Relaxed structures from a DFT study of Hf on Mo's site at the top of the slip by 1/2[11-1] on (112) in Mo (Im-3m)

They can include metastable forms and reference structures, such as a clean host or a free molecule. Learned potentials proposed many of the starting structures, and made any amorphous part.

A guest at one site (HfMo101), relaxed in r2SCAN with the slip held:
102
Lattice="0 -8.9119 0 8.1861 4.4559 0 0.6458 -2.228 22.0509" pbc="T T T"
Mo 0.91 -6.685 0.54
Mo 3.638 -6.685 0.541
Mo 0.91 -2.227 0.541
Mo 3.637 -2.228 0.54
Mo 6.368 -2.228 0.541
Mo 6.367 2.229 0.54
Mo 1.817 -4.457 1.822
Mo 4.548 -4.457 1.825
Mo 7.275 -4.456 1.824
Mo 1.821 0 1.828
Mo 4.551 0.001 1.826
Mo 7.276 0.001 1.824
Mo 2.73 -6.688 3.111
Mo 2.73 -2.224 3.111
Mo 5.455 -2.225 3.109
Mo 8.187 -2.229 3.11
Mo 5.455 2.226 3.11
Mo 8.187 2.229 3.108
Mo 0.908 -8.911 4.394
Mo 0.91 -4.456 4.391
Mo 3.635 -4.456 4.385
Mo 6.371 -4.457 4.396
Mo 3.637 0 4.408
Mo 6.369 0 4.399
Mo 1.818 -6.684 5.677
Mo 4.552 -6.681 5.681
Mo 1.818 -2.227 5.678
Mo 4.553 -2.232 5.68
Mo 7.271 -2.238 5.667
Mo 7.274 2.239 5.67
Mo 2.73 -4.456 6.93
Mo 5.423 -4.455 6.93
Mo 8.188 0 6.943
Mo 8.182 -4.456 6.97
Mo 2.741 -0.001 6.95
Mo 5.48 0 6.954
Mo 0.897 -6.656 8.223
Mo 3.649 -6.694 8.243
Mo 0.895 -2.257 8.225
Mo 3.649 -2.217 8.244
Mo 6.371 -2.243 8.238
Mo 6.369 2.243 8.238
Mo 1.815 -4.454 9.488
Mo 4.487 -4.456 9.518
Mo 7.098 -4.457 9.521
Mo 4.724 0.003 9.531
Mo 7.336 -0.003 9.543
Hf 1.828 -8.913 9.62
Mo 4.279 -6.688 11.036
Mo 4.274 -2.222 11.036
Mo 7.028 -2.222 11.038
Mo 7.025 2.221 11.038
Mo 1.549 -6.559 11.076
Mo 1.55 -2.353 11.081
Mo 2.479 -4.456 12.327
Mo 5.197 -4.457 12.315
Mo 7.948 -4.456 12.312
Mo 5.187 0 12.319
Mo 2.458 -8.911 12.394
Mo 7.893 0 12.358
Mo 0.641 -6.673 13.628
Mo 3.383 -6.68 13.627
Mo 6.101 -6.678 13.61
Mo 0.64 -2.237 13.628
Mo 3.383 -2.233 13.627
Mo 6.1 -2.235 13.609
Mo 1.559 -8.912 14.887
Mo 1.552 -4.457 14.896
Mo 4.283 -4.455 14.885
Mo 7.014 -4.455 14.879
Mo 4.292 0 14.89
Mo 7.004 -0.001 14.891
Mo 2.466 -6.686 16.175
Mo 5.196 -6.682 16.174
Mo 2.464 -2.226 16.176
Mo 5.195 -2.23 16.173
Mo 7.921 -2.231 16.171
Mo 7.921 2.231 16.171
Mo 0.645 -8.912 17.46
Mo 3.374 -8.912 17.456
Mo 0.645 -4.456 17.459
Mo 3.376 -4.456 17.46
Mo 6.105 -4.456 17.456
Mo 6.102 0 17.458
Mo 1.555 -6.683 18.744
Mo 4.285 -6.682 18.743
Mo 7.013 -6.684 18.744
Mo 1.555 -2.229 18.743
Mo 4.284 -2.23 18.743
Mo 7.013 -2.227 18.744
Mo 2.465 -8.911 20.027
Mo 2.465 -4.456 20.027
Mo 5.195 -4.456 20.027
Mo 7.923 -4.456 20.025
Mo 5.193 0.001 20.026
Mo 7.921 -0.001 20.028
Mo 0.646 -6.684 21.309
Mo 3.374 -6.683 21.31
Mo 6.103 -6.683 21.308
Mo 0.647 -2.228 21.31
Mo 3.375 -2.228 21.309
Mo 6.103 -2.229 21.308

A guest at one site (HfMo101), relaxed in r2SCAN with the slip held:
102
Lattice="0 -8.9119 0 8.1861 4.4559 0 0.6458 -2.228 22.0509" pbc="T T T"
Mo 0.909 -6.685 0.542
Mo 3.641 -6.684 0.536
Mo 0.909 -2.228 0.538
Mo 3.64 -2.228 0.54
Mo 6.364 -2.228 0.538
Mo 6.366 2.228 0.539
Mo 1.821 -4.458 1.824
Mo 4.544 -4.458 1.823
Mo 7.278 -4.456 1.823
Mo 1.822 0.002 1.825
Mo 4.544 0.002 1.824
Mo 7.278 0 1.823
Mo 2.723 -6.684 3.12
Mo 2.729 -2.229 3.107
Mo 5.463 -2.228 3.108
Mo 8.181 -2.228 3.102
Mo 5.46 2.228 3.114
Mo 8.189 2.228 3.108
Mo 0.91 -8.917 4.392
Mo 0.91 -4.451 4.392
Mo 6.36 -4.453 4.388
Mo 3.644 -4.45 4.392
Mo 3.644 -0.007 4.393
Mo 6.361 -0.003 4.387
Mo 1.83 -6.684 5.646
Mo 4.548 -6.684 5.685
Mo 1.826 -2.228 5.673
Mo 4.536 -2.227 5.673
Mo 7.274 -2.229 5.688
Mo 7.273 2.228 5.682
Mo 5.461 -4.461 6.95
Mo 8.176 -4.488 6.933
Mo 5.461 0.004 6.948
Mo 8.175 0.033 6.932
Mo 2.735 -4.46 6.96
Mo 2.735 0.005 6.959
Mo 0.913 -2.229 8.244
Mo 3.665 -2.228 8.22
Mo 6.297 -2.228 8.243
Mo 6.377 2.228 8.247
Hf 0.885 -6.683 8.31
Mo 3.694 -6.684 8.263
Mo 4.555 -4.464 9.539
Mo 7.266 -4.475 9.541
Mo 4.554 0.009 9.537
Mo 7.261 0.018 9.542
Mo 1.829 -9.006 9.57
Mo 1.82 -4.361 9.57
Mo 4.252 -2.228 11.023
Mo 7.027 -2.231 11.035
Mo 1.586 -6.683 11.081
Mo 4.304 -6.685 11.06
Mo 1.539 -2.226 11.075
Mo 6.998 2.229 11.055
Mo 2.467 -8.908 12.343
Mo 2.469 -4.459 12.343
Mo 5.193 -4.453 12.324
Mo 7.918 -4.448 12.327
Mo 5.195 -0.004 12.323
Mo 7.92 -0.007 12.324
Mo 0.647 -6.684 13.617
Mo 3.382 -6.684 13.622
Mo 6.107 -6.684 13.62
Mo 0.643 -2.228 13.625
Mo 3.37 -2.228 13.613
Mo 6.098 -2.227 13.603
Mo 1.555 -8.91 14.888
Mo 1.554 -4.458 14.886
Mo 4.287 -4.455 14.887
Mo 7.011 -4.454 14.884
Mo 4.286 0 14.886
Mo 7.01 -0.003 14.884
Mo 2.465 -6.684 16.17
Mo 5.195 -6.684 16.171
Mo 2.465 -2.228 16.17
Mo 5.193 -2.229 16.167
Mo 7.921 -2.228 16.165
Mo 7.922 2.228 16.169
Mo 0.645 -8.911 17.456
Mo 3.375 -8.913 17.456
Mo 0.645 -4.457 17.456
Mo 3.374 -4.455 17.454
Mo 6.104 -4.455 17.456
Mo 6.104 -0.001 17.455
Mo 1.556 -6.683 18.739
Mo 4.285 -6.684 18.74
Mo 7.012 -6.684 18.741
Mo 1.555 -2.229 18.739
Mo 4.285 -2.228 18.74
Mo 7.012 -2.227 18.742
Mo 2.465 -8.912 20.023
Mo 2.465 -4.456 20.025
Mo 5.192 -4.456 20.024
Mo 7.924 -4.456 20.024
Mo 5.192 0 20.025
Mo 7.923 0 20.024
Mo 0.645 -6.685 21.307
Mo 3.373 -6.684 21.306
Mo 6.105 -6.683 21.305
Mo 0.645 -2.227 21.308
Mo 3.373 -2.228 21.305
Mo 6.105 -2.229 21.305

A guest at one site (HfMo101), relaxed in r2SCAN with the slip held:
102
Lattice="0 -8.9119 0 8.1861 4.4559 0 0.6458 -2.228 22.0509" pbc="T T T"
Mo 0.91 -6.685 0.537
Mo 3.64 -6.685 0.539
Mo 0.91 -2.227 0.537
Mo 3.64 -2.227 0.539
Mo 6.365 -2.227 0.536
Mo 6.365 2.227 0.536
Mo 1.821 -4.455 1.825
Mo 4.548 -4.457 1.822
Mo 7.278 -4.456 1.82
Mo 1.815 0.001 1.815
Mo 4.545 0 1.831
Mo 7.279 0 1.828
Mo 2.728 -6.678 3.107
Mo 2.728 -2.234 3.107
Mo 5.464 -2.234 3.108
Mo 8.181 -2.23 3.101
Mo 5.463 2.233 3.108
Mo 8.181 2.231 3.102
Mo 0.901 -8.913 4.394
Mo 0.907 -4.457 4.404
Mo 3.645 -4.456 4.394
Mo 6.359 -4.456 4.388
Mo 3.648 0 4.352
Mo 6.37 0.001 4.396
Mo 4.557 -6.678 5.688
Mo 1.807 -6.642 5.661
Mo 1.807 -2.269 5.662
Mo 4.557 -2.233 5.687
Mo 7.279 -2.227 5.682
Mo 7.279 2.226 5.683
Mo 2.728 -4.456 6.966
Mo 5.469 -4.455 6.954
Mo 8.142 -4.456 6.954
Hf 2.73 -0.001 6.973
Mo 5.504 0 6.964
Mo 8.171 0 6.964
Mo 0.899 -6.681 8.262
Mo 3.65 -6.642 8.281
Mo 3.65 -2.27 8.285
Mo 0.896 -2.232 8.262
Mo 6.367 -2.227 8.258
Mo 6.367 2.228 8.258
Mo 1.788 -4.458 9.544
Mo 4.576 -4.456 9.525
Mo 7.275 -4.454 9.537
Mo 4.557 0.001 9.545
Mo 1.796 -8.914 9.6
Mo 7.295 0 9.551
Mo 7.011 -2.226 11.047
Mo 7.011 2.228 11.046
Mo 1.563 -6.661 11.058
Mo 4.277 -6.694 11.056
Mo 1.566 -2.252 11.058
Mo 4.276 -2.219 11.056
Mo 2.463 -8.912 12.342
Mo 2.467 -4.456 12.334
Mo 5.189 -4.456 12.317
Mo 7.925 -4.457 12.314
Mo 5.198 0.001 12.325
Mo 7.92 0 12.33
Mo 0.643 -6.683 13.615
Mo 3.377 -6.684 13.617
Mo 6.104 -6.683 13.612
Mo 0.643 -2.229 13.614
Mo 3.377 -2.227 13.617
Mo 6.103 -2.229 13.611
Mo 1.554 -8.912 14.881
Mo 1.555 -4.456 14.884
Mo 4.286 -4.456 14.883
Mo 7.011 -4.456 14.878
Mo 4.286 0 14.883
Mo 7.012 0 14.883
Mo 2.465 -6.684 16.168
Mo 5.194 -6.683 16.167
Mo 2.464 -2.228 16.167
Mo 5.194 -2.229 16.169
Mo 7.923 -2.228 16.166
Mo 7.923 2.228 16.167
Mo 0.645 -8.912 17.454
Mo 3.374 -8.911 17.452
Mo 0.645 -4.456 17.454
Mo 3.374 -4.456 17.453
Mo 6.105 -4.456 17.452
Mo 6.104 -0.001 17.453
Mo 1.555 -6.684 18.739
Mo 4.285 -6.683 18.738
Mo 7.012 -6.684 18.738
Mo 1.556 -2.228 18.739
Mo 4.284 -2.228 18.736
Mo 7.012 -2.228 18.74
Mo 2.466 -8.912 20.022
Mo 2.465 -4.456 20.022
Mo 5.192 -4.456 20.021
Mo 7.923 -4.456 20.021
Mo 5.192 0 20.021
Mo 7.923 0 20.021
Mo 0.646 -6.684 21.304
Mo 3.374 -6.684 21.304
Mo 6.104 -6.684 21.304
Mo 0.644 -2.228 21.303
Mo 3.374 -2.228 21.307
Mo 6.105 -2.228 21.302

A guest at one site (HfMo101), relaxed in r2SCAN with the slip held:
102
Lattice="0 -8.9119 0 8.1861 4.4559 0 0.6458 -2.228 22.0509" pbc="T T T"
Hf 0.91 -6.684 0.544
Mo 3.685 -6.684 0.548
Mo 0.91 -2.228 0.544
Mo 3.652 -2.228 0.537
Mo 6.32 -2.228 0.541
Mo 6.353 2.228 0.552
Mo 4.545 -4.455 1.841
Mo 7.266 -4.46 1.838
Mo 4.544 0 1.841
Mo 7.266 0.004 1.838
Mo 1.833 -4.414 1.856
Mo 1.833 -0.043 1.857
Mo 2.736 -6.683 3.132
Mo 2.732 -2.228 3.12
Mo 5.454 -2.228 3.129
Mo 5.465 2.228 3.135
Mo 8.178 2.228 3.131
Mo 8.179 -2.228 3.168
Mo 0.91 -8.918 4.419
Mo 3.643 -4.46 4.423
Mo 6.361 -4.462 4.419
Mo 0.911 -4.449 4.419
Mo 3.643 0.003 4.424
Mo 6.361 0.006 4.418
Mo 1.823 -6.684 5.71
Mo 4.546 -6.684 5.707
Mo 1.818 -2.228 5.7
Mo 4.546 -2.228 5.698
Mo 7.277 -2.228 5.696
Mo 7.276 2.228 5.704
Mo 2.728 -4.456 6.974
Mo 5.46 -4.454 6.974
Mo 8.185 -4.455 6.971
Mo 2.728 0 6.974
Mo 5.459 -0.002 6.974
Mo 8.184 0 6.971
Mo 0.908 -6.684 8.256
Mo 3.641 -6.683 8.261
Mo 0.909 -2.228 8.26
Mo 3.639 -2.228 8.261
Mo 6.366 -2.228 8.263
Mo 6.366 2.228 8.259
Mo 1.82 -8.911 9.537
Mo 1.817 -4.456 9.537
Mo 4.547 -4.457 9.539
Mo 7.277 -4.455 9.539
Mo 4.548 0.001 9.54
Mo 7.278 -0.001 9.54
Mo 1.555 -6.684 11.038
Mo 4.283 -6.684 11.041
Mo 1.557 -2.228 11.037
Mo 4.285 -2.228 11.039
Mo 7.012 -2.229 11.041
Mo 7.013 2.228 11.038
Mo 2.464 -8.913 12.314
Mo 2.465 -4.455 12.316
Mo 5.192 -4.456 12.315
Mo 7.923 -4.456 12.316
Mo 5.194 0 12.317
Mo 7.923 0 12.316
Mo 0.646 -6.684 13.602
Mo 3.373 -6.684 13.601
Mo 6.104 -6.684 13.601
Mo 0.646 -2.228 13.602
Mo 3.374 -2.227 13.601
Mo 6.104 -2.228 13.601
Mo 1.556 -8.912 14.872
Mo 1.555 -4.456 14.87
Mo 4.285 -4.456 14.87
Mo 7.011 -4.456 14.869
Mo 4.285 0 14.868
Mo 7.012 0 14.871
Mo 2.466 -6.685 16.157
Mo 5.191 -6.685 16.155
Mo 2.466 -2.227 16.157
Mo 5.192 -2.227 16.155
Mo 7.923 -2.228 16.155
Mo 7.923 2.229 16.154
Mo 0.642 -8.912 17.435
Mo 3.373 -8.912 17.449
Mo 0.647 -4.456 17.445
Mo 3.375 -4.456 17.441
Mo 6.104 -4.456 17.439
Mo 6.106 0 17.448
Mo 1.555 -6.679 18.726
Mo 4.29 -6.678 18.727
Mo 7.008 -6.68 18.722
Mo 1.554 -2.234 18.726
Mo 4.29 -2.234 18.728
Mo 7.008 -2.232 18.722
Mo 2.474 -8.912 19.973
Mo 2.472 -4.456 20.014
Mo 5.187 -4.456 20.009
Mo 7.914 -4.456 20.011
Mo 5.197 0 20.016
Mo 7.918 -0.001 20.025
Mo 3.386 -6.679 21.303
Mo 6.106 -6.685 21.301
Mo 0.632 -6.642 21.283
Mo 0.632 -2.27 21.284
Mo 3.386 -2.232 21.302
Mo 6.106 -2.228 21.301

A guest at one site (HfMo101), relaxed in r2SCAN with the slip held:
102
Lattice="0 -8.9119 0 8.1861 4.4559 0 0.6458 -2.228 22.0509" pbc="T T T"
Mo 0.923 -6.726 0.57
Mo 3.635 -6.684 0.554
Mo 0.924 -2.186 0.569
Mo 3.636 -2.227 0.555
Mo 6.356 -2.233 0.551
Mo 6.356 2.232 0.552
Mo 1.827 -4.456 1.845
Mo 4.555 -4.456 1.848
Mo 7.269 -4.456 1.843
Mo 1.823 0 1.832
Mo 4.545 0 1.841
Mo 7.269 0 1.882
Mo 2.733 -6.68 3.136
Mo 2.734 -2.232 3.135
Mo 5.452 -2.233 3.131
Mo 8.186 -2.234 3.132
Mo 5.452 2.233 3.13
Mo 8.187 2.234 3.131
Mo 0.908 -8.912 4.413
Mo 0.914 -4.456 4.424
Mo 3.638 -4.456 4.419
Mo 6.366 -4.456 4.417
Mo 3.636 0 4.411
Mo 6.368 0 4.41
Mo 1.819 -6.683 5.702
Mo 4.549 -6.685 5.703
Mo 1.818 -2.228 5.703
Mo 4.55 -2.227 5.703
Mo 7.276 -2.227 5.7
Mo 7.275 2.227 5.7
Mo 2.731 -4.456 6.972
Mo 5.457 -4.456 6.97
Mo 8.187 -4.456 6.971
Mo 2.729 0 6.971
Mo 5.456 0 6.973
Mo 8.185 0 6.969
Mo 0.909 -6.683 8.257
Mo 3.637 -6.684 8.259
Mo 0.91 -2.229 8.256
Mo 3.639 -2.228 8.259
Mo 6.367 -2.227 8.259
Mo 6.368 2.228 8.259
Mo 1.818 -8.913 9.533
Mo 1.817 -4.455 9.534
Mo 4.55 -4.456 9.535
Mo 7.276 -4.457 9.534
Mo 4.549 0 9.536
Mo 7.277 0.001 9.538
Mo 1.555 -6.685 11.033
Mo 4.283 -6.684 11.035
Mo 1.556 -2.227 11.036
Mo 4.282 -2.228 11.035
Mo 7.015 -2.229 11.036
Mo 7.014 2.229 11.037
Mo 2.464 -8.912 12.311
Mo 2.464 -4.456 12.311
Mo 5.193 -4.456 12.311
Mo 7.922 -4.455 12.314
Mo 5.194 0 12.311
Mo 7.923 -0.001 12.314
Mo 0.647 -6.684 13.601
Mo 3.376 -6.684 13.598
Mo 6.102 -6.684 13.599
Mo 0.645 -2.228 13.6
Mo 3.375 -2.228 13.6
Mo 6.101 -2.228 13.598
Mo 1.557 -8.911 14.871
Mo 1.556 -4.457 14.87
Mo 4.282 -4.457 14.867
Mo 7.013 -4.456 14.868
Mo 4.282 0.001 14.868
Mo 7.013 -0.001 14.868
Mo 7.918 -2.228 16.147
Mo 2.464 -6.684 16.161
Mo 5.196 -6.683 16.159
Mo 2.466 -2.228 16.153
Mo 5.194 -2.228 16.151
Mo 7.924 2.228 16.157
Mo 0.645 -8.918 17.439
Mo 3.38 -8.917 17.44
Mo 0.646 -4.45 17.439
Mo 3.38 -4.45 17.44
Mo 6.098 -4.452 17.435
Mo 6.098 -0.004 17.435
Mo 1.563 -6.684 18.689
Mo 4.287 -6.684 18.729
Mo 7.009 -6.684 18.738
Mo 1.562 -2.227 18.727
Mo 4.277 -2.228 18.723
Mo 7.005 -2.228 18.725
Mo 2.476 -8.916 20.018
Mo 2.476 -4.451 20.019
Mo 5.196 -4.457 20.016
Mo 7.908 -4.498 20.001
Mo 5.197 0 20.016
Mo 7.909 0.042 20
Hf 0.646 -6.684 21.311
Mo 3.42 -6.684 21.313
Mo 6.089 -6.684 21.318
Mo 0.646 -2.228 21.311
Mo 3.388 -2.228 21.303
Mo 6.057 -2.228 21.308
